Relaxed structures: Pnma Ni2Si(001) on Pna21 CdP2(100)

6 cells of Ni2Si(001) on 4 of CdP2(100), with [010] along [01-1]; the film is strained by +3.5% and −1.0% in the plane and −0.7% along its normal. The learned potential PET-MAD placed the film on the substrate, for up to three pairs of terminations. DFT then relaxed up to 6 Å on each side of the interface, with the rest of the substrate held and the rest of the film rigid, and the same atoms of each slab alone.

The interface (32 Cd, 96 Ni, 64 P and 48 Si atoms), relaxed in r2SCAN+rVV10:
240
Lattice="5.1701 5.4024 0 -10.3401 10.8047 0 0 0 46.08" pbc="T T F"
P -0.648 2.498 7.099
P -5.818 7.901 7.099
P -0.648 7.901 7.099
P -5.818 13.303 7.099
Cd -2.375 6.047 7.384
Cd 2.795 6.047 7.384
Cd -7.545 11.449 7.384
Cd -2.375 11.449 7.384
P -1.759 3.843 8.391
P 3.411 3.843 8.391
P -6.929 9.245 8.391
P -1.759 9.245 8.391
P 0.71 1.497 8.543
P -4.46 6.899 8.543
P 0.71 6.899 8.543
P -4.46 12.302 8.543
P 1.788 3.017 9.649
P -3.382 8.42 9.649
P 1.788 8.42 9.649
P -3.382 13.822 9.649
Cd 0.014 4.845 9.99
Cd -5.156 10.248 9.99
Cd 0.014 10.248 9.99
Cd -5.156 15.65 9.99
Cd -2.582 7.562 11.883
Cd 2.588 7.562 11.883
Cd -7.752 12.965 11.883
Cd -2.582 12.965 11.883
P -0.795 5.72 12.218
P 4.375 5.72 12.218
P -5.965 11.122 12.218
P -0.795 11.122 12.218
P -1.813 4.176 13.342
P 3.357 4.176 13.342
P -6.983 9.579 13.342
P -1.813 9.579 13.342
P 0.772 1.226 13.466
P -4.398 6.628 13.466
P 0.772 6.628 13.466
P -4.398 12.031 13.466
P -3.38 5.085 14.59
P 1.79 5.085 14.59
P -8.55 10.487 14.59
P -3.38 10.487 14.59
Cd 0.003 3.242 14.925
Cd -5.167 8.645 14.925
Cd 0.003 8.645 14.925
Cd -5.167 14.047 14.925
Cd -2.582 5.944 16.843
Cd 2.588 5.943 16.843
Cd -7.752 11.346 16.843
Cd -2.582 11.346 16.843
P -0.795 2.384 17.178
P -5.965 7.786 17.178
P -0.795 7.786 17.178
P -5.965 13.188 17.178
P -1.813 3.927 18.301
P 3.357 3.927 18.301
P -6.983 9.33 18.301
P -1.813 9.33 18.301
P 0.772 1.475 18.426
P -4.398 6.878 18.426
P 0.772 6.877 18.426
P -4.398 12.28 18.426
P 1.79 3.019 19.549
P -3.38 8.421 19.549
P 1.79 8.421 19.549
P -3.38 13.823 19.549
Cd 0.003 4.861 19.884
Cd -5.167 10.264 19.884
Cd 0.003 10.264 19.884
Cd -5.167 15.666 19.884
Cd -2.636 12.76 21.72
Cd -2.554 7.633 21.837
Cd 2.67 7.633 21.812
Cd -7.796 13.087 21.841
P -6 11.195 21.995
P -0.82 5.678 22.183
P 4.503 5.746 22.168
P -0.79 11.036 22.215
P -7.186 9.637 22.888
P 3.391 4.245 23.283
P 0.862 6.6 23.276
P -4.481 6.814 23.327
P -2.049 4.352 23.402
P -4.48 11.972 23.361
P 0.83 1.288 23.456
P -1.904 9.664 23.473
P -8.18 10.623 24.534
P 2.062 5.346 24.658
Cd -5.819 8.499 24.672
P -3.333 5.647 24.81
Cd -0.375 8.135 24.772
P -3.487 10.627 24.774
Cd -0.592 2.877 24.909
Cd -5.543 13.636 24.909
Ni -6.577 11.239 25.941
Ni -2.402 7.163 26.147
Ni -8.551 9.122 26.086
Ni 1.129 4.189 26.238
Ni 3.283 6.428 26.175
Ni 0.326 10.18 26.152
Si -3.839 8.967 26.548
Si -0.554 5.643 26.62
Si 1.979 8.241 26.595
Si -1.234 11.819 26.598
Si -7.702 13.027 26.561
Si -5.079 15.835 26.596
Ni -3.484 11.472 26.897
Ni -6.136 8.733 27.186
Ni 0.585 1.7 27.266
Ni -2.744 5.081 27.308
Ni -0.171 7.844 27.334
Ni 3.288 4.261 27.362
Ni -5.356 13.254 27.596
Ni -1.073 3.397 27.673
Ni -1.856 9.686 27.708
Ni 1.507 6.083 27.93
Ni -4.449 6.966 27.855
Ni -7.998 10.712 27.877
Si -5.715 11.015 28.149
Si -3.168 13.768 28.273
Si -2.283 7.461 28.442
Si 0.291 10.14 28.449
Si 1.116 3.835 28.497
Si 3.725 6.522 28.453
Ni -4.163 9.416 28.749
Ni 1.856 8.462 28.843
Ni -1.623 12.12 28.804
Ni -7.621 12.986 28.832
Ni -5.036 15.631 28.849
Ni -0.756 5.759 28.867
Ni -4.069 11.995 29.504
Ni -6.636 9.347 29.582
Ni 0.249 2.084 29.68
Ni 2.904 4.716 29.7
Ni -3.149 5.674 29.669
Ni -0.618 8.449 29.678
Si -5.848 13.825 29.942
Si -1.579 3.96 29.979
Si 0.915 6.763 30.044
Si -5.102 7.694 29.994
Si -2.475 10.338 29.971
Si -8.503 11.214 30.03
Ni 3.125 7.155 30.647
Ni -2.905 8.101 30.626
Ni -0.293 10.841 30.634
Ni -6.308 11.663 30.612
Ni -3.722 14.36 30.619
Ni 0.573 4.509 30.667
Ni -4.61 9.896 31.235
Ni 2.284 2.67 31.264
Ni 4.877 5.379 31.267
Ni -1.178 6.298 31.278
Ni 1.415 8.999 31.265
Ni -2.046 12.592 31.25
Si 0.115 2.201 31.911
Si 2.7 4.902 31.911
Si -3.331 5.802 31.911
Si -0.746 8.503 31.911
Si -6.778 9.404 31.911
Si -4.193 12.105 31.911
Ni -1.45 3.901 32.261
Ni 1.135 6.602 32.261
Ni -4.897 7.502 32.261
Ni -2.312 10.203 32.261
Ni -8.344 11.104 32.261
Ni -5.759 13.805 32.261
Ni 0.963 4.006 33.111
Ni 3.549 6.707 33.111
Ni -2.483 7.607 33.111
Ni 0.102 10.309 33.111
Ni -5.93 11.209 33.111
Ni -3.345 13.91 33.111
Si -0.603 5.706 33.46
Si 1.982 8.407 33.46
Si -4.05 9.307 33.46
Si -1.465 12.008 33.46
Si -7.497 12.909 33.46
Si -4.911 15.61 33.46
Ni 0.679 1.618 34.12
Ni 3.264 4.319 34.12
Ni -2.768 5.22 34.12
Ni -0.183 7.921 34.12
Ni -6.215 8.821 34.12
Ni -3.63 11.522 34.12
Ni -1.043 3.419 34.681
Ni 1.542 6.12 34.681
Ni -4.49 7.02 34.681
Ni -1.905 9.722 34.681
Ni -7.936 10.622 34.681
Ni -5.351 13.323 34.681
Si 1.103 3.926 35.407
Si 3.688 6.628 35.407
Si -2.344 7.528 35.407
Si 0.241 10.229 35.407
Si -5.79 11.13 35.407
Si -3.205 13.831 35.407
Ni -0.749 5.817 35.711
Ni 1.836 8.518 35.711
Ni -4.196 9.419 35.711
Ni -1.611 12.12 35.711
Ni -7.642 13.021 35.711
Ni -5.057 15.722 35.711
Ni 0.257 2.139 36.543
Ni 2.842 4.841 36.543
Ni -3.189 5.741 36.543
Ni -0.604 8.442 36.543
Ni -6.636 9.343 36.543
Ni -4.051 12.044 36.543
Si -1.577 4.021 36.865
Si 1.008 6.723 36.865
Si -5.024 7.623 36.865
Si -2.439 10.324 36.865
Si -8.47 11.225 36.865
Si -5.886 13.926 36.865
Ni 0.589 4.512 37.726
Ni 3.174 7.213 37.726
Ni -2.858 8.113 37.726
Ni -0.273 10.814 37.726
Ni -6.304 11.715 37.726
Ni -3.719 14.416 37.726
Ni 2.274 2.741 38.105
Ni 4.859 5.442 38.105
Ni -1.172 6.342 38.105
Ni 1.413 9.043 38.105
Ni -4.619 9.944 38.105
Ni -2.034 12.645 38.105
Si 0.125 2.263 38.822
Si 2.71 4.964 38.822
Si -3.321 5.864 38.822
Si -0.736 8.565 38.822
Si -6.768 9.466 38.822
Si -4.183 12.167 38.822
Ni -1.491 3.999 39.021
Ni 1.094 6.701 39.021
Ni -4.938 7.601 39.021
Ni -2.353 10.302 39.021
Ni -8.385 11.203 39.021
Ni -5.8 13.904 39.021

The strained slab of Pnma Ni2Si(001) alone (96 Ni and 48 Si atoms), relaxed in r2SCAN+rVV10:
144
Lattice="5.1701 5.4024 0 -10.3401 10.8047 0 0 0 25.92" pbc="T T F"
Ni 0.971 3.948 6.61
Ni 3.55 6.66 6.609
Ni -2.48 7.557 6.609
Ni 0.107 10.253 6.609
Ni -5.93 11.16 6.61
Ni -3.339 13.856 6.609
Si -0.62 5.67 6.836
Si 1.959 8.378 6.834
Si -4.069 9.276 6.834
Si -1.484 11.976 6.835
Si -7.519 12.881 6.835
Si -4.928 15.575 6.836
Ni 0.67 1.587 7.505
Ni 3.259 4.295 7.505
Ni -2.775 5.194 7.504
Ni -0.192 7.891 7.505
Ni -6.221 8.794 7.504
Ni -3.638 11.494 7.504
Ni -1.095 3.416 7.925
Ni 1.49 6.116 7.925
Ni -4.542 7.016 7.923
Ni -1.956 9.718 7.924
Ni -7.987 10.617 7.929
Ni -5.404 13.319 7.924
Si 1.104 3.869 8.764
Si 3.69 6.565 8.764
Si -2.344 7.467 8.764
Si 0.243 10.171 8.764
Si -5.787 11.067 8.764
Si -3.204 13.771 8.764
Ni -0.742 5.765 9.111
Ni 1.842 8.467 9.11
Ni -4.187 9.364 9.11
Ni -1.604 12.067 9.11
Ni -7.637 12.97 9.11
Ni -5.05 15.668 9.111
Ni 0.269 2.073 9.919
Ni 2.858 4.768 9.921
Ni -3.174 5.669 9.921
Ni -0.592 8.374 9.92
Ni -6.621 9.271 9.92
Ni -4.036 11.973 9.921
Si -1.591 3.98 10.253
Si 0.991 6.686 10.254
Si -5.039 7.584 10.254
Si -2.453 10.284 10.254
Si -8.488 11.189 10.255
Si -5.9 13.885 10.254
Ni 0.564 4.485 10.94
Ni 3.147 7.183 10.939
Ni -2.884 8.083 10.94
Ni -0.297 10.786 10.94
Ni -6.33 11.685 10.938
Ni -3.744 14.388 10.94
Ni 2.282 2.681 11.543
Ni 4.867 5.384 11.543
Ni -1.165 6.284 11.543
Ni 1.42 8.984 11.543
Ni -4.611 9.885 11.543
Ni -2.027 12.586 11.543
Si 0.124 2.192 12.193
Si 2.709 4.894 12.193
Si -3.323 5.794 12.193
Si -0.738 8.495 12.193
Si -6.769 9.396 12.193
Si -4.184 12.097 12.193
Ni -1.442 3.892 12.543
Ni 1.143 6.594 12.543
Ni -4.888 7.494 12.543
Ni -2.304 10.195 12.543
Ni -8.335 11.096 12.543
Ni -5.75 13.797 12.543
Ni 0.972 3.998 13.392
Ni 3.557 6.699 13.392
Ni -2.475 7.599 13.392
Ni 0.11 10.3 13.392
Ni -5.921 11.201 13.392
Ni -3.336 13.902 13.392
Si -0.594 5.697 13.741
Si 1.991 8.399 13.741
Si -4.041 9.299 13.741
Si -1.456 12 13.741
Si -7.488 12.901 13.741
Si -4.903 15.602 13.741
Ni 0.687 1.61 14.402
Ni 3.272 4.311 14.402
Ni -2.76 5.211 14.402
Ni -0.175 7.913 14.402
Ni -6.206 8.813 14.402
Ni -3.621 11.514 14.402
Ni -1.034 3.411 14.963
Ni 1.551 6.112 14.963
Ni -4.481 7.012 14.963
Ni -1.896 9.713 14.963
Ni -7.928 10.614 14.963
Ni -5.343 13.315 14.963
Si 1.112 3.918 15.688
Si 3.697 6.619 15.688
Si -2.335 7.52 15.688
Si 0.25 10.221 15.688
Si -5.782 11.121 15.688
Si -3.197 13.822 15.688
Ni -0.74 5.809 15.992
Ni 1.845 8.51 15.992
Ni -4.187 9.411 15.992
Ni -1.602 12.112 15.992
Ni -7.634 13.012 15.992
Ni -5.049 15.713 15.992
Ni 0.266 2.131 16.825
Ni 2.851 4.832 16.825
Ni -3.181 5.733 16.825
Ni -0.596 8.434 16.825
Ni -6.627 9.334 16.825
Ni -4.042 12.036 16.825
Si -1.568 4.013 17.147
Si 1.017 6.714 17.147
Si -5.015 7.615 17.147
Si -2.43 10.316 17.147
Si -8.462 11.216 17.147
Si -5.877 13.918 17.147
Ni 0.598 4.503 18.008
Ni 3.183 7.205 18.008
Ni -2.849 8.105 18.008
Ni -0.264 10.806 18.008
Ni -6.296 11.707 18.008
Ni -3.711 14.408 18.008
Ni 2.283 2.732 18.387
Ni 4.868 5.434 18.387
Ni -1.164 6.334 18.387
Ni 1.421 9.035 18.387
Ni -4.611 9.936 18.387
Ni -2.026 12.637 18.387
Si 0.134 2.254 19.103
Si 2.719 4.956 19.103
Si -3.313 5.856 19.103
Si -0.728 8.557 19.103
Si -6.759 9.458 19.103
Si -4.174 12.159 19.103
Ni -1.483 3.991 19.303
Ni 1.102 6.692 19.303
Ni -4.929 7.593 19.303
Ni -2.344 10.294 19.303
Ni -8.376 11.194 19.303
Ni -5.791 13.896 19.303

The interface (32 Cd, 96 Ni, 64 P and 48 Si atoms), relaxed in r2SCAN+rVV10:
240
Lattice="5.1701 5.4024 0 -10.3401 10.8047 0 0 0 46.08" pbc="T T F"
P -0.648 2.498 7.074
P -5.818 7.901 7.074
P -0.648 7.901 7.074
P -5.818 13.303 7.074
Cd -2.375 6.047 7.359
Cd 2.795 6.047 7.359
Cd -7.545 11.449 7.359
Cd -2.375 11.449 7.359
P -1.759 3.843 8.366
P 3.411 3.843 8.366
P -6.929 9.245 8.366
P -1.759 9.245 8.366
P 0.71 1.497 8.518
P -4.46 6.899 8.518
P 0.71 6.899 8.518
P -4.46 12.302 8.518
P 1.788 3.017 9.624
P -3.382 8.42 9.624
P 1.788 8.42 9.624
P -3.382 13.822 9.624
Cd 0.014 4.845 9.965
Cd -5.156 10.248 9.965
Cd 0.014 10.248 9.965
Cd -5.156 15.65 9.965
Cd -2.582 7.562 11.858
Cd 2.588 7.562 11.858
Cd -7.752 12.965 11.858
Cd -2.582 12.965 11.858
P -0.795 5.72 12.193
P 4.375 5.72 12.193
P -5.965 11.122 12.193
P -0.795 11.122 12.193
P -1.813 4.176 13.317
P 3.357 4.176 13.317
P -6.983 9.579 13.317
P -1.813 9.579 13.317
P 0.772 1.226 13.441
P -4.398 6.628 13.441
P 0.772 6.628 13.441
P -4.398 12.031 13.441
P -3.38 5.085 14.565
P 1.79 5.085 14.565
P -8.55 10.487 14.565
P -3.38 10.487 14.565
Cd 0.003 3.242 14.9
Cd -5.167 8.645 14.9
Cd 0.003 8.645 14.9
Cd -5.167 14.047 14.9
Cd -2.582 5.944 16.818
Cd 2.588 5.943 16.818
Cd -7.752 11.346 16.818
Cd -2.582 11.346 16.818
P -0.795 2.384 17.153
P -5.965 7.786 17.153
P -0.795 7.786 17.153
P -5.965 13.188 17.153
P -1.813 3.927 18.276
P 3.357 3.927 18.276
P -6.983 9.33 18.276
P -1.813 9.33 18.276
P 0.772 1.475 18.401
P -4.398 6.878 18.401
P 0.772 6.877 18.401
P -4.398 12.28 18.401
P 1.79 3.019 19.524
P -3.38 8.421 19.524
P 1.79 8.421 19.524
P -3.38 13.823 19.524
Cd 0.003 4.861 19.859
Cd -5.167 10.264 19.859
Cd 0.003 10.264 19.859
Cd -5.167 15.666 19.859
Cd -2.442 7.444 21.613
Cd 2.635 7.568 21.793
Cd -2.776 12.826 21.764
Cd -7.72 12.952 21.804
P -0.905 11.008 22.044
P -0.676 5.7 22.1
P -6.172 10.821 22.095
P 4.38 5.71 22.203
P -4.319 6.546 23.071
P -1.889 9.434 23.181
P -1.608 4.161 23.313
P 0.659 6.965 23.315
P -7.38 9.463 23.278
P -4.512 11.682 23.262
P 0.783 1.306 23.361
P 3.466 4.551 23.841
P -3.318 5.065 24.329
Cd -5.897 7.756 24.517
P -3.443 10.275 24.578
P 1.813 5.831 24.704
P -8.742 10.569 24.749
Cd -6.162 12.826 24.656
Cd 0.236 3.204 25.019
Cd -0.445 9.405 25.208
Ni -1.483 5.075 25.704
Ni -5.563 15.201 25.711
Ni 1.407 7.604 26.064
Ni -4.471 9.098 26.184
Ni -2.27 11.33 26.184
Ni -8.212 12.248 26.169
Si 2.766 3.588 26.745
Si -3.335 4.458 26.745
Ni 1.019 5.221 26.7
Si -0.749 7.024 26.691
Si -0.038 1.02 26.77
Si -6.75 8.134 26.846
Si -4.444 11.214 26.806
Ni -8.457 9.899 26.94
Ni -5.058 6.228 27.03
Ni -1.589 2.73 27.067
Ni -2.249 8.756 27.085
Ni -5.952 12.761 27.16
Ni 0.843 2.86 27.83
Ni 3.43 5.466 27.813
Ni -2.595 6.317 27.819
Ni 0.112 8.911 27.82
Ni -6.048 10.009 27.878
Ni -3.502 12.908 27.908
Si -0.74 4.543 28.112
Si -5.089 14.566 28.127
Si 1.862 7.084 28.224
Si -4.153 8.004 28.18
Si -1.459 10.592 28.249
Si -7.571 11.623 28.28
Ni -3.685 10.267 28.814
Ni -0.313 6.648 28.942
Ni -9.738 11.247 28.913
Ni -2.846 3.945 28.958
Ni -6.336 7.505 28.981
Ni -7.198 13.887 28.985
Ni 1.431 4.915 29.384
Ni -1.165 2.133 29.477
Ni -4.58 5.745 29.49
Ni -1.995 8.453 29.521
Ni -8.017 9.432 29.47
Ni -5.448 12.043 29.494
Si 1.004 2.676 30.125
Si 3.62 5.323 30.12
Si -2.404 6.217 30.127
Si 0.17 8.942 30.138
Si -5.83 9.818 30.132
Si -3.276 12.552 30.14
Ni -0.827 4.536 30.446
Ni -5.138 14.447 30.441
Ni 1.715 7.26 30.479
Ni -4.293 8.153 30.461
Ni -1.727 10.862 30.483
Ni -7.772 11.8 30.509
Ni 0.13 0.904 31.344
Ni -4.157 10.792 31.328
Ni 2.718 3.613 31.351
Ni -3.3 4.495 31.353
Ni -0.717 7.195 31.36
Ni -6.752 8.106 31.354
Si -1.745 2.814 31.672
Si 0.84 5.515 31.672
Si -5.192 6.416 31.672
Si -2.607 9.117 31.672
Si -8.638 10.017 31.672
Si -6.053 12.719 31.672
Ni 0.42 3.3 32.333
Ni 3.005 6.001 32.333
Ni -3.026 6.902 32.333
Ni -0.441 9.603 32.333
Ni -6.473 10.503 32.333
Ni -3.888 13.204 32.333
Ni -1.303 5.098 32.935
Ni 1.282 7.799 32.935
Ni -4.749 8.699 32.935
Ni -2.164 11.401 32.935
Ni -8.196 12.301 32.935
Ni -5.611 15.002 32.935
Si -0.02 1.01 33.597
Si 2.565 3.711 33.597
Si -3.467 4.612 33.597
Si -0.882 7.313 33.597
Si -6.913 8.213 33.597
Si -4.328 10.914 33.597
Ni -1.587 2.711 33.945
Ni 0.998 5.412 33.945
Ni -5.034 6.312 33.945
Ni -2.449 9.013 33.945
Ni -8.48 9.914 33.945
Ni -5.895 12.615 33.945
Ni 0.839 2.79 34.782
Ni 3.424 5.491 34.782
Ni -2.608 6.392 34.782
Ni -0.023 9.093 34.782
Ni -6.055 9.993 34.782
Ni -3.47 12.695 34.782
Si -0.724 4.473 35.16
Si 1.861 7.175 35.16
Si -4.171 8.075 35.16
Si -1.585 10.776 35.16
Si -7.617 11.677 35.16
Si -5.032 14.378 35.16
Ni -2.9 4.007 35.8
Ni -0.315 6.708 35.8
Ni -6.347 7.609 35.8
Ni -3.762 10.31 35.8
Ni -9.793 11.21 35.8
Ni -7.208 13.911 35.8
Ni -1.187 2.206 36.347
Ni 1.398 4.907 36.347
Ni -4.634 5.808 36.347
Ni -2.049 8.509 36.347
Ni -8.08 9.409 36.347
Ni -5.495 12.111 36.347
Si 1.006 2.647 37.033
Si 3.591 5.348 37.033
Si -2.441 6.249 37.033
Si 0.145 8.95 37.033
Si -5.887 9.85 37.033
Si -3.302 12.551 37.033
Ni -0.911 4.633 37.452
Ni 1.674 7.334 37.452
Ni -4.358 8.235 37.452
Ni -1.773 10.936 37.452
Ni -7.805 11.836 37.452
Ni -5.22 14.537 37.452
Ni 0.144 0.869 38.245
Ni 2.729 3.57 38.245
Ni -3.303 4.471 38.245
Ni -0.718 7.172 38.245
Ni -6.749 8.072 38.245
Ni -4.164 10.773 38.245
Si -1.7 2.763 38.606
Si 0.885 5.465 38.606
Si -5.147 6.365 38.606
Si -2.562 9.066 38.606
Si -8.594 9.966 38.606
Si -6.009 12.668 38.606
Ni 0.421 3.292 39.071
Ni 3.006 5.993 39.071
Ni -3.026 6.894 39.071
Ni -0.441 9.595 39.071
Ni -6.472 10.495 39.071
Ni -3.887 13.196 39.071

The strained slab of Pnma Ni2Si(001) alone (96 Ni and 48 Si atoms), relaxed in r2SCAN+rVV10:
144
Lattice="5.1701 5.4024 0 -10.3401 10.8047 0 0 0 25.92" pbc="T T F"
Ni -1.271 5.013 6.523
Ni 1.309 7.707 6.525
Ni -4.72 8.61 6.52
Ni -2.134 11.312 6.52
Ni -8.164 12.213 6.522
Ni -5.582 14.91 6.522
Si 0.047 0.883 6.967
Si 2.628 3.588 6.967
Si -3.4 4.484 6.967
Si -0.823 7.194 6.967
Si -6.848 8.088 6.967
Si -4.263 10.789 6.967
Ni -1.533 2.585 7.356
Ni 1.053 5.285 7.357
Ni -4.979 6.186 7.356
Ni -2.396 8.891 7.357
Ni -8.426 9.788 7.356
Ni -5.839 12.488 7.357
Ni 0.853 2.742 8.158
Ni 3.439 5.444 8.158
Ni -2.596 6.345 8.159
Ni -0.009 9.048 8.158
Ni -6.04 9.945 8.158
Ni -3.454 12.647 8.158
Si -0.672 4.374 8.553
Si 1.914 7.075 8.555
Si -4.12 7.977 8.553
Si -1.535 10.68 8.553
Si -7.565 11.577 8.554
Si -4.98 14.278 8.554
Ni -2.868 3.932 9.236
Ni -0.283 6.634 9.234
Ni -6.315 7.534 9.236
Ni -3.73 10.236 9.236
Ni -9.761 11.135 9.236
Ni -7.176 13.837 9.235
Ni -1.133 2.128 9.809
Ni 1.452 4.83 9.809
Ni -4.58 5.73 9.809
Ni -1.995 8.431 9.808
Ni -8.026 9.332 9.809
Ni -5.441 12.033 9.809
Si 1.054 2.587 10.436
Si 3.64 5.288 10.436
Si -2.392 6.188 10.436
Si 0.192 8.89 10.436
Si -5.839 9.79 10.436
Si -3.254 12.491 10.436
Ni -0.841 4.521 10.803
Ni 1.743 7.223 10.804
Ni -4.288 8.122 10.803
Ni -1.702 10.823 10.803
Ni -7.735 11.724 10.803
Ni -5.149 14.425 10.803
Ni 0.163 0.848 11.668
Ni 2.748 3.549 11.668
Ni -3.284 4.449 11.668
Ni -0.699 7.15 11.668
Ni -6.73 8.051 11.668
Ni -4.145 10.752 11.668
Si -1.719 2.765 11.997
Si 0.866 5.466 11.997
Si -5.166 6.366 11.997
Si -2.581 9.067 11.997
Si -8.613 9.968 11.997
Si -6.028 12.669 11.997
Ni 0.446 3.251 12.658
Ni 3.031 5.952 12.658
Ni -3.001 6.852 12.658
Ni -0.416 9.553 12.658
Ni -6.448 10.454 12.658
Ni -3.863 13.155 12.658
Ni -1.277 5.048 13.26
Ni 1.308 7.749 13.26
Ni -4.724 8.65 13.26
Ni -2.139 11.351 13.26
Ni -8.17 12.251 13.26
Ni -5.585 14.953 13.26
Si 0.006 0.96 13.922
Si 2.591 3.661 13.922
Si -3.441 4.562 13.922
Si -0.856 7.263 13.922
Si -6.888 8.163 13.922
Si -4.303 10.865 13.922
Ni -1.561 2.661 14.27
Ni 1.024 5.362 14.27
Ni -5.008 6.263 14.27
Ni -2.423 8.964 14.27
Ni -8.455 9.864 14.27
Ni -5.87 12.565 14.27
Ni 0.864 2.741 15.107
Ni 3.449 5.442 15.107
Ni -2.583 6.342 15.107
Ni 0.002 9.043 15.107
Ni -6.029 9.944 15.107
Ni -3.444 12.645 15.107
Si -0.698 4.424 15.485
Si 1.887 7.125 15.485
Si -4.145 8.025 15.485
Si -1.56 10.726 15.485
Si -7.592 11.627 15.485
Si -5.007 14.328 15.485
Ni -2.874 3.957 16.125
Ni -0.289 6.658 16.125
Ni -6.321 7.559 16.125
Ni -3.736 10.26 16.125
Ni -9.768 11.16 16.125
Ni -7.183 13.862 16.125
Ni -1.161 2.156 16.672
Ni 1.424 4.858 16.672
Ni -4.608 5.758 16.672
Ni -2.023 8.459 16.672
Ni -8.055 9.36 16.672
Ni -5.47 12.061 16.672
Si 1.032 2.597 17.358
Si 3.617 5.298 17.358
Si -2.415 6.199 17.358
Si 0.17 8.9 17.358
Si -5.862 9.8 17.358
Si -3.277 12.502 17.358
Ni -0.886 4.583 17.777
Ni 1.699 7.284 17.777
Ni -4.332 8.185 17.777
Ni -1.747 10.886 17.777
Ni -7.779 11.786 17.777
Ni -5.194 14.488 17.777
Ni 0.17 0.819 18.57
Ni 2.755 3.521 18.57
Ni -3.277 4.421 18.57
Ni -0.692 7.122 18.57
Ni -6.724 8.023 18.57
Ni -4.139 10.724 18.57
Si -1.675 2.714 18.931
Si 0.91 5.415 18.931
Si -5.122 6.315 18.931
Si -2.537 9.016 18.931
Si -8.568 9.917 18.931
Si -5.983 12.618 18.931
Ni 0.447 3.242 19.396
Ni 3.032 5.944 19.396
Ni -3 6.844 19.396
Ni -0.415 9.545 19.396
Ni -6.447 10.446 19.396
Ni -3.862 13.147 19.396
